Relaxed structures: Cc Cu2GeS3(010) on F-43m InP(110)

2 cells of Cu2GeS3(010) on 3 of InP(110), with [101] along [1-1-2]; the film is strained by −2.3% and −3.1% in the plane and +2.1% along its normal. The learned potential PET-MAD placed the film on the substrate, for up to three pairs of terminations. DFT then relaxed up to 6 Å on each side of the interface, with the rest of the substrate held and the rest of the film rigid, and the same atoms of each slab alone.

The strained slab of Cc Cu2GeS3(010) alone (32 Cu, 16 Ge and 48 S atoms), relaxed in r2SCAN+rVV10:
96
Lattice="4.162 5.886 0 -8.3241 5.886 0 0 0 35.84" pbc="T T F"
S -4.98 4.001 7.135
S 1.257 3.995 7.138
S -0.882 1.091 7.247
S -2.961 6.984 7.249
Ge 0.915 2.037 7.987
Cu 3.018 4.949 8.032
Cu -3.221 4.956 8.032
Ge -1.163 7.931 7.989
Cu -5.872 4.532 9.157
Cu 0.372 4.539 9.161
Cu -1.781 1.664 9.274
S -6.038 6.846 9.321
S 0.207 6.851 9.32
Cu -3.866 7.546 9.277
S -1.828 3.941 9.421
S -3.91 9.824 9.421
S -5.021 3.973 11.233
S 1.223 3.973 11.233
Ge -2.911 4.554 11.227
Cu -6.966 7.603 11.249
Cu -0.723 7.602 11.249
Ge -4.992 10.441 11.227
S -0.788 0.972 11.267
S -2.869 6.858 11.267
S -1.819 3.913 13.148
S -3.9 9.799 13.148
Ge -1.869 1.617 13.219
Cu -5.924 4.651 13.191
Cu 0.319 4.651 13.191
S -6.041 6.897 13.178
S 0.202 6.897 13.178
Ge -3.95 7.503 13.219
S -0.802 1 15.036
Cu -2.834 4.645 15.036
S -2.883 6.886 15.036
Cu -4.915 10.531 15.036
S -4.968 3.942 15.105
S 1.275 3.942 15.105
Cu -6.991 7.587 15.102
Cu -0.748 7.587 15.102
Cu -1.764 1.708 16.947
Ge -6.035 4.562 16.922
Ge 0.209 4.562 16.922
Cu -3.845 7.594 16.947
S -1.881 3.954 16.96
S -5.98 6.856 16.993
S 0.263 6.856 16.993
S -3.963 9.84 16.96
S -0.839 1.011 18.884
S -4.941 3.913 18.853
S 1.302 3.913 18.853
Cu -2.802 4.651 18.896
S -2.92 6.897 18.884
Ge -7.072 7.503 18.924
Ge -0.829 7.503 18.924
Cu -4.883 10.537 18.896
Cu -5.955 4.645 20.741
Cu 0.288 4.645 20.741
S -6.005 6.886 20.741
S 0.239 6.886 20.741
Cu -1.789 1.701 20.808
S -1.846 3.942 20.811
Cu -3.87 7.587 20.808
S -3.928 9.828 20.811
Ge -2.913 4.562 22.627
Ge -4.994 10.448 22.627
S -0.777 0.97 22.698
S -5.003 3.954 22.666
S 1.24 3.954 22.666
S -2.858 6.856 22.698
Cu -6.966 7.594 22.652
Cu -0.723 7.594 22.652
Ge -1.862 1.616 24.621
S -1.831 3.916 24.569
Cu -5.925 4.666 24.582
Cu 0.318 4.666 24.582
S -6.052 6.925 24.609
S 0.191 6.925 24.609
Ge -3.943 7.502 24.621
S -3.912 9.802 24.569
S -0.787 0.993 26.424
S -2.868 6.879 26.424
S -5.008 3.922 26.521
S 1.235 3.922 26.521
Cu -2.825 4.594 26.539
Cu -4.906 10.48 26.539
Cu -6.901 7.495 26.664
Cu -0.658 7.495 26.664
Cu -2.189 2.003 27.79
Cu -4.27 7.889 27.79
Ge -6.352 4.972 27.885
Ge -0.109 4.972 27.885
S -1.917 4.044 28.582
S -3.998 9.93 28.582
S -6.033 6.931 28.709
S 0.21 6.931 28.709
